Relaxed structures: amorphous Sb5Te49Se46

A learned potential made each cell by melting and quenching, and DFT then relaxed it at 0 K.

A cell of the glass, with its volume free (Sb4Se45Te48), relaxed in r2SCAN+rVV10:
97
Lattice="14.7355 0 0 0 14.7355 0 0 0 14.7355" pbc="T T T"
Te 3.171 6.545 0.11
Se 8.536 0.412 0.183
Te 0.163 3.721 0.257
Te 7.883 7.397 0.414
Se 2.154 10.518 0.404
Te 4.434 11.534 0.943
Se 7.239 4.828 0.956
Te 1.896 1.636 1.124
Te 12.579 0.381 1.421
Se 1.017 5.892 1.365
Se 4.248 14.007 1.411
Te 4.421 2.742 1.739
Te 12.425 7.338 1.799
Te 8.021 11.855 1.778
Te 9.625 4.256 1.929
Te 5.67 8.214 2.111
Se 12.308 11.127 2.268
Te 12.613 3.532 3
Te 10.045 8.397 2.952
Sb 14.579 9.882 2.971
Se 2.765 8.741 3.252
Se 3.533 5.135 3.506
Te 0.863 0.867 3.739
Te 7.111 9.932 3.677
Se 7.175 14.325 3.735
Se 13.238 5.97 3.776
Se 0.846 12.113 4.052
Te 12.079 12.941 4.069
Te 9.142 6.042 4.167
Te 3.325 11.454 4.222
Te 9.36 0.772 4.433
Te 5.808 4.635 4.436
Te 3.89 14.146 5.134
Se 11.529 2.868 5.199
Se 13.75 8.941 5.216
Te 2.52 7.193 5.251
Se 10.138 11.94 5.347
Se 2.031 2.301 5.449
Se 6.241 13.316 5.711
Se 0.668 4.192 5.851
Se 13.042 0.641 6.072
Te 5.66 2.393 6.126
Te 8.394 2.843 6.122
Se 4.909 7.28 6.33
Te 10.708 9.544 6.289
Te 1.204 9.572 6.996
Te 10.502 6.065 7.071
Se 8.324 9.575 7.117
Se 4.945 9.509 7.166
Se 13.41 6.2 7.33
Te 14.246 13.384 7.468
Se 7.931 5.854 7.776
Te 2.655 13.455 8.087
Te 12.218 1.889 8.205
Sb 0.114 4.175 8.428
Se 11.924 10.156 8.533
Se 8.806 12.379 8.702
Se 3.281 9.523 8.774
Se 5.092 12.796 8.89
Te 3.084 2.668 8.977
Se 1.724 6.219 9.039
Sb 14.519 7.973 8.994
Te 6.245 0.3 9.259
Te 4.683 4.895 9.431
Se 11.007 6.422 9.614
Te 13.825 0.072 9.783
Sb 9.597 10.186 9.831
Te 8.566 6.216 10.258
Te 9.895 13.989 10.39
Se 1.539 13.108 10.483
Se 11.439 3.233 10.839
Te 6.619 3.509 10.9
Se 2.001 2.211 11.284
Se 0.991 10.055 11.342
Se 13.456 4.249 11.456
Se 6.125 8.536 11.539
Se 13.513 10.869 11.471
Te 7.464 14.693 11.702
Se 10.506 11.702 11.865
Te 2.965 14.725 12.045
Te 2.271 6.367 12.231
Se 0.291 7.941 12.347
Se 4.143 9.643 12.255
Se 11.087 1.633 12.561
Te 5.014 11.938 12.839
Se 5.192 3.606 12.958
Se 10.001 5.506 12.97
Se 6.312 6.789 13.075
Se 10.501 9.487 13.424
Te 12.442 5.717 13.513
Te 9.15 2.915 13.876
Te 8.203 10.334 14.125
Te 13.322 11.347 14.113
Se 14.137 0.701 14.163
Te 5.182 1.205 14.197
Te 0.809 12.855 14.588
Te 10.673 13.763 14.647

A cell of the glass, with its volume free (Sb6Se46Te49), relaxed in r2SCAN+rVV10:
101
Lattice="15.0064 0 0 0 15.0064 0 0 0 15.0064" pbc="T T T"
Te 3.788 8.898 0.048
Te 5.081 12.412 0.035
Te 7.515 13.783 0.055
Sb 12.111 2.01 0.219
Se 2.659 4.321 0.336
Se 7.489 3.634 0.411
Se 10.402 0.074 1.049
Te 7.615 8.113 1.191
Sb 0.831 2.552 1.32
Se 14.133 12.474 1.305
Te 5.089 6.843 1.567
Se 6.004 2.417 1.727
Te 3.763 14.218 1.692
Te 8.819 12.127 1.837
Se 13.83 0.907 1.91
Se 11.827 4.3 1.915
Se 12.28 8.833 2.034
Te 2.517 10.596 2.309
Se 14.934 4.974 2.35
Se 0.688 8.792 2.471
Se 9.215 1.181 2.704
Se 10.222 8.974 3.117
Se 2.085 5.379 3.293
Sb 13.851 10.693 3.301
Se 2.24 2.01 3.526
Te 5.495 4.075 3.616
Te 9.076 6.002 3.921
Se 5.335 9.832 3.912
Se 1.396 14.851 3.914
Se 7.817 12.954 4.018
Te 12.886 3.51 4.135
Te 5.292 12.344 4.257
Se 11.839 12.253 4.341
Se 1.259 11.638 4.56
Te 10.548 0.472 4.795
Se 7.776 3.924 4.752
Se 7.627 9.682 4.983
Te 13.057 6.378 5.051
Se 14.617 0.114 5.428
Te 1.543 9.014 5.456
Se 10.86 2.853 5.63
Te 10.789 10.426 5.733
Te 1.428 5.922 5.803
Te 13.599 9.208 6.027
Te 4.257 6.529 6.08
Te 7.966 7.438 6.054
Se 5.734 1.871 6.52
Se 3.553 1.187 6.934
Te 6.43 12.95 7.107
Se 11.815 5.497 7.211
Te 3.494 13.583 7.253
Se 2.892 9.606 7.617
Te 0.752 14.784 7.722
Se 11.785 14.995 7.867
Se 10.626 11.684 8.038
Te 5.394 4.994 8.072
Sb 13.094 12.712 8.101
Sb 11.139 7.804 8.258
Te 8.788 0.914 8.525
Se 13.252 1.797 8.48
Se 0.971 3.583 8.54
Se 6.531 2.09 8.77
Te 1.342 11.15 8.935
Te 14.795 5.899 9.02
Te 9.939 4.1 9.421
Te 7.359 8.724 9.387
Se 13.298 8.628 9.501
Te 5.489 10.803 9.627
Te 7.738 13.567 9.566
Te 2.04 7.084 10.046
Te 5.64 6.752 10.205
Se 10.112 6.494 10.296
Te 4.443 14.101 10.33
Te 12.121 2.776 10.57
Se 13.573 12.775 10.635
Te 2.012 2.871 10.764
Se 1.975 14.02 11.169
Te 1.523 9.947 11.448
Se 6.792 3.82 11.577
Sb 11.489 13.962 11.697
Te 12.321 8.942 11.885
Se 4.802 10.076 12.021
Se 7.524 1.672 12.154
Te 14.973 1.587 12.321
Se 10.309 11.819 12.542
Te 2.072 5.804 12.568
Se 1.682 12.319 12.739
Te 5.589 0.103 12.76
Te 13.242 6.559 12.993
Se 6.906 10.653 13.007
Se 10.495 3.39 13.269
Te 8.029 8.408 13.508
Te 5.899 4.899 13.82
Se 12.867 14.694 13.763
Te 3.879 2.459 13.904
Se 14.304 3.375 14.054
Te 10.816 5.721 14.095
Te 1.332 7.785 14.388
Se 13.783 11.033 14.518
Te 11.29 10.484 14.641
Te 2.115 0.313 14.669

A cell of the glass, with its volume free (Sb4Se45Te48), relaxed in r2SCAN+rVV10:
97
Lattice="14.721 0 0 0 14.721 0 0 0 14.721" pbc="T T T"
Te 14.396 1.357 0.016
Te 7.9 7.337 1.41
Se 7.044 2.323 1.641
Te 3.222 6.726 1.556
Te 2.262 10.684 1.58
Te 10.348 0.428 1.774
Te 12.593 11.739 1.829
Te 5.772 12.032 1.789
Se 11.976 5.294 1.895
Se 3.45 3.199 2.069
Te 0.269 7.971 2.226
Te 4.924 1.154 2.423
Te 8.704 9.688 2.552
Se 14.136 5.579 2.755
Te 1.538 0.796 3.142
Te 9.58 12.925 3.31
Se 12.2 1.531 3.367
Se 7.046 13.509 3.421
Se 4.804 10.236 3.571
Te 10.278 6.063 3.689
Te 8.487 2.333 3.764
Te 6.281 5.473 3.947
Se 0.597 13.375 4.097
Se 12.97 11.25 4.282
Te 11.86 8.842 4.583
Se 0.749 2.627 4.81
Se 2.06 6.011 4.942
Te 7.017 9.982 4.854
Sb 3.127 3.575 5.321
Te 4.308 7.139 5.347
Te 12.379 0.101 5.433
Se 6.757 3.366 5.405
Sb 2.813 12.483 5.35
Te 11.603 4.578 5.67
Se 1.184 10.488 5.776
Te 4.435 0.669 6.32
Te 8.114 7.187 6.271
Te 10.01 10.769 6.302
Se 13.381 7.855 6.443
Se 8.363 14.39 6.571
Te 10.441 1.104 7.178
Se 4.773 10.809 7.194
Te 2.822 9.205 7.311
Se 2.572 14.027 7.5
Te 9.719 5.243 7.597
Se 8.321 12.404 7.789
Se 3.049 4.109 7.948
Te 5.158 5.599 7.877
Se 9.408 8.88 7.874
Te 0.138 1.655 8.023
Se 13.023 3.351 8.189
Se 13.642 9.44 8.169
Se 5.972 1.088 8.353
Te 12.929 13.704 8.635
Te 0.4 5.782 8.845
Se 0.376 12.391 9.067
Sb 11.181 11.632 9.675
Se 12.702 6.07 9.88
Se 4.42 1.86 9.962
Te 4.498 11.368 9.965
Te 5.976 9.019 10.147
Se 1.77 7.34 10.252
Te 12.382 8.536 10.328
Se 8.209 6.366 10.438
Te 10.406 3.158 10.467
Te 6.384 4.602 10.565
Te 0.965 1.514 10.678
Se 9.419 13.224 10.798
Te 7.961 2.195 10.889
Te 1.332 13.272 11.279
Se 12.509 11.458 11.88
Te 5.115 0.124 11.994
Te 7.747 10.112 12.009
Se 2.378 5.821 12.084
Te 13.159 1.65 12.196
Se 1.741 10.745 12.202
Se 0.518 4.481 12.26
Se 5.188 7.105 12.709
Se 3.963 11.329 12.716
Se 10.73 7.745 13.004
Te 10.623 13.21 13.034
Te 10.659 4.412 13.111
Sb 8.054 7.439 13.061
Se 5.464 2.245 13.371
Se 13.734 5.559 13.812
Se 6.609 13.291 13.938
Se 2.032 0.617 14.031
Se 8.325 4.522 13.967
Se 8.485 14.682 14
Te 3.107 3.052 14.103
Te 14.343 8.003 14.165
Se 11.193 2.138 14.255
Se 9.441 11.09 14.423
Te 3.807 8.949 14.575
Se 11.148 9.509 14.635
Te 0.105 11.249 14.631
Te 5.194 5.431 14.695

A cell of the glass, with its volume free (Sb6Se46Te49), relaxed in r2SCAN+rVV10:
101
Lattice="14.9459 0 0 0 14.9459 0 0 0 14.9459" pbc="T T T"
Se 4.287 5.598 0.099
Te 13.256 1.581 0.523
Sb 10.375 6.635 0.52
Te 2.565 1.775 0.58
Se 9.396 0.049 0.826
Se 12.505 12.726 0.812
Te 6.573 13.713 0.942
Se 3.99 13.072 1.117
Te 6.809 3.14 1.192
Se 2.173 8.212 1.401
Se 13.365 5.533 1.556
Se 11.017 8.897 1.614
Sb 7.716 9.906 1.642
Te 9.563 3.248 1.714
Te 0.447 0.564 1.937
Te 1.886 4.579 2.007
Se 5.37 8.877 2.092
Te 0.966 10.656 2.563
Se 9.371 5.632 2.684
Te 6.175 1.046 2.932
Te 12.559 3.492 2.938
Se 7.256 12.24 2.934
Te 11.636 12.11 3.277
Te 13.125 7.326 3.413
Te 9.256 0.183 3.478
Te 0.481 3.374 3.99
Se 8.59 8.976 3.96
Se 11.8 14.578 4.023
Se 3.136 11.115 4.084
Te 14.508 12.483 4.36
Te 4.855 4.817 4.453
Se 3.244 0.732 4.947
Se 7.268 5.646 5.332
Te 14.692 5.749 5.37
Te 6.545 8.711 5.441
Se 9.627 2.469 5.608
Se 3.225 8.078 5.648
Te 2.1 12.729 5.773
Te 5.604 14.645 5.814
Se 5.952 11.254 5.937
Te 11.947 3.518 6.025
Te 0.815 8.855 6.01
Te 12.245 9.383 6.027
Te 10.288 11.477 6.146
Se 8.527 13.882 6.239
Se 10.876 7.239 6.409
Te 3.414 5.659 6.579
Se 2.482 2.123 6.699
Te 6.371 2.393 6.817
Se 14.631 0.24 6.864
Te 12.458 13.455 7.044
Se 1.304 10.818 7.529
Se 7.218 5.049 7.556
Sb 9.792 0.655 7.728
Te 5.456 10.902 8.421
Sb 3.803 0.928 8.684
Se 12.048 2.908 8.668
Se 10.454 7.202 8.717
Te 7.85 7.853 8.752
Se 7.57 1.531 8.904
Se 0.728 3.256 9.141
Te 13.8 4.988 9.106
Se 13.26 12.3 9.147
Sb 14.346 0.961 9.274
Te 8.002 10.658 9.478
Se 1.255 6.401 9.607
Se 4.31 3.307 9.707
Te 0.175 8.635 10.028
Se 9.572 13.795 10.156
Se 1.858 0.236 10.312
Te 1.949 12.222 10.481
Te 5.793 13.814 10.634
Se 9.255 4.787 10.96
Se 2.294 9.6 11.024
Te 6.291 7.06 11.057
Se 11.002 10.246 11.066
Te 11.57 12.732 11.164
Te 2.74 3.505 11.705
Se 10.27 6.654 11.824
Te 11.977 2.265 11.962
Se 13.626 7.963 12.01
Te 13.175 4.937 12.243
Te 4.697 11.826 12.24
Se 0.124 12.621 12.179
Te 8.836 1.336 12.321
Te 8.254 8.507 12.622
Te 6.131 0.592 12.83
Se 13.697 0.731 12.917
Se 8.543 3.775 13.032
Se 4.27 7.279 13.36
Te 4.873 3.565 13.52
Se 0.092 4.343 13.636
Te 10.952 9.711 13.745
Te 7.027 11.402 13.751
Te 0.435 7.892 14.237
Se 3.191 14.414 14.296
Te 1.012 11.986 14.609
Te 10.217 12.524 14.694
Se 7.836 7.172 14.782
Sb 4.001 9.432 14.944
Se 14.213 10.106 14.865

A cell of the glass, with its volume free (Sb4Se46Te49), relaxed in r2SCAN+rVV10:
99
Lattice="14.8933 0 0 0 14.8933 0 0 0 14.8933" pbc="T T T"
Se 11.391 7.763 0.079
Te 2.835 14.741 0.084
Te 8.935 0.061 0.219
Se 14.102 0.682 0.213
Se 3.948 2.127 0.314
Sb 1.228 4.57 0.699
Se 7.202 3.661 0.946
Te 8.415 11.93 0.933
Te 7.978 6.237 0.997
Te 12.837 11.551 1.168
Te 10.448 2.649 1.302
Se 5.498 9.289 1.334
Se 3.604 5.562 1.414
Se 14.459 6.469 1.442
Te 1.608 9.144 1.485
Se 2.652 11.478 1.778
Te 7.973 9.286 2.028
Te 13.071 2.032 2.052
Se 11.261 4.979 2.48
Se 11.395 13.643 2.522
Sb 5.536 13.724 2.937
Se 1.018 12.639 3.102
Se 9.234 5.865 3.198
Te 11.346 8.414 3.222
Se 13.36 10.124 3.181
Te 6.564 3.234 3.324
Te 7.84 0.418 3.486
Te 4.287 8.96 3.579
Se 0.225 4.331 3.679
Te 9.074 12.641 3.729
Te 1.725 2.188 3.816
Te 3.97 4.792 3.808
Se 5.479 6.935 4.517
Se 6.477 11.879 4.485
Te 13.051 14.071 4.454
Se 3.923 14.845 4.686
Te 1.43 6.193 5.066
Sb 2.639 12.563 5.148
Te 12.442 11.694 5.691
Se 10.955 8.383 5.753
Se 9.391 10.122 6.211
Se 10.818 1.779 6.342
Te 9.157 3.673 6.268
Se 1.653 2.24 6.377
Se 0.284 10.01 6.535
Se 14.178 2.416 6.632
Te 7.171 8.829 6.562
Te 13.924 6.581 6.713
Se 0.975 13.804 6.706
Te 6.891 2.224 6.987
Se 4.086 9.476 7.169
Te 7.256 13.044 7.252
Se 1.974 8.472 7.366
Se 8.151 6.727 7.524
Te 4.225 5.046 7.886
Te 10.894 12.614 7.874
Se 4.784 13.081 7.873
Se 13.906 4.284 7.958
Te 0.614 11.842 8.343
Se 12.454 14.457 8.758
Te 10.856 1.516 8.972
Se 6.051 3.59 8.975
Se 11.78 9.949 8.96
Te 12.177 7.287 9.177
Te 4.455 10.96 9.316
Se 0.845 0.104 9.736
Te 2.25 4.501 9.799
Te 8.155 13.306 9.933
Te 7.307 6.421 10.114
Te 10.322 4.788 10.446
Se 3.239 8.357 10.573
Se 7.894 8.879 10.616
Se 14.175 6.932 10.692
Se 6.582 0.194 10.789
Te 2.81 2.014 10.763
Te 0.779 9.311 10.975
Te 12.963 10.985 11.036
Te 4.522 13.656 11.445
Te 12.886 3.787 11.497
Se 1.932 11.814 11.614
Te 14.26 0.03 11.735
Se 10.919 1.35 12.143
Te 8.86 3.067 12.116
Te 10.684 11.009 12.643
Se 9.748 14.267 12.74
Se 7.121 5.687 12.838
Te 4.939 2.618 12.871
Te 4.515 5.659 12.924
Te 4.16 8.619 12.946
Se 10.382 8.468 12.956
Sb 7.213 8.881 13.13
Te 0.435 2.169 13.214
Se 1.424 5.677 13.222
Se 7.469 11.443 13.16
Te 0.203 12.471 13.315
Se 12.497 4.628 13.818
Te 13.79 6.961 13.876
Te 4.968 13.184 14.127
Se 14.747 9.911 14.641

A cell of the glass, with its volume free (Sb6Se46Te49), relaxed in r2SCAN+rVV10:
101
Lattice="15.0179 0 0 0 15.0179 0 0 0 15.0179" pbc="T T T"
Se 13.706 9.184 0.12
Te 6.847 8.842 0.355
Sb 13.537 11.772 0.514
Te 10.989 2.383 0.667
Te 0.677 3.79 0.964
Te 9.441 12.534 1.023
Se 7.885 14.537 1.111
Se 1.031 11.898 1.176
Te 4.795 12.187 1.259
Te 8.357 5.119 1.399
Sb 4.807 4.225 1.453
Se 9.047 7.532 1.542
Sb 1.253 9.294 1.492
Se 4.966 7.825 1.991
Se 6.313 2.19 2.11
Se 14.824 5.782 2.391
Se 2.663 3.3 2.614
Se 12.158 0.573 2.715
Sb 12.508 9.014 2.655
Te 12.35 5.42 2.833
Se 12.474 11.61 2.91
Te 5.943 5.964 3.464
Te 0.075 14.358 3.452
Te 3.392 9.89 3.588
Se 14.894 8.802 3.668
Se 2.582 14.684 3.708
Se 9.189 11.864 3.931
Te 14.212 1.913 4.086
Se 10.238 0.725 4.156
Te 5.359 1.466 4.373
Te 6.695 11.833 4.505
Se 8.541 3.981 4.834
Se 12.253 4.176 5.196
Se 1.682 11.065 5.187
Te 11.696 8.076 5.422
Te 10.378 13.624 5.493
Sb 3.182 4.054 5.726
Te 7.58 1.793 6.039
Se 0.971 2.75 6.134
Te 4.403 8.042 6.137
Se 2.53 14.709 6.078
Se 2.309 6.604 6.206
Se 14.029 12.15 6.548
Te 3.498 12.35 6.488
Te 10.926 10.248 6.781
Te 13.91 4.861 7.023
Te 9.023 5.28 6.985
Se 6.017 14.474 7.161
Te 13.118 14.717 7.211
Se 8.516 9.443 7.296
Te 7.202 11.762 7.294
Te 0.272 8.687 7.41
Se 6.553 5.031 7.743
Te 11.746 2.286 7.887
Se 4.152 3.265 8.025
Se 5.719 7.18 8.221
Se 12.221 6.361 8.41
Te 13.66 10.635 8.524
Se 9.665 0.859 8.605
Te 5.549 0.017 9.568
Te 2.508 0.108 9.595
Te 0.054 6.965 9.568
Te 14.576 14.703 9.626
Se 10.223 11.735 9.745
Te 2.244 3.035 9.848
Te 2.492 11.98 9.777
Se 2.591 6.985 10.131
Te 8.434 2.437 10.157
Se 9.973 8.485 10.246
Te 4.714 10.316 10.197
Te 13.362 2.568 10.273
Te 7.96 13.077 10.262
Se 11.873 13.248 10.421
Te 11.998 5.088 10.686
Te 8.804 6.238 10.665
Te 6.282 7.291 11.303
Te 4.587 3.104 11.632
Te 6.324 11.637 11.993
Te 11.575 8.734 12.208
Se 14.523 10.926 12.191
Se 8.396 1.011 12.323
Se 0.447 2.778 12.255
Te 2.677 8.221 12.364
Te 1.786 12.021 12.531
Se 12.727 12.486 12.509
Sb 0.555 0.22 12.702
Se 14.92 6.278 12.961
Se 9.449 12.347 13.388
Te 7.319 2.956 13.559
Te 11.772 0.515 13.825
Se 3.4 2.527 13.799
Se 6.284 6.831 13.818
Se 2.931 0.237 13.927
Te 9.864 4.546 14.028
Se 13.476 4.69 13.987
Te 9.826 9.845 14.008
Te 2.201 6.142 14.18
Se 4.526 10.251 14.639
Se 5.994 13.971 14.842
Se 14.106 0.167 14.904
Se 11.926 6.186 14.996
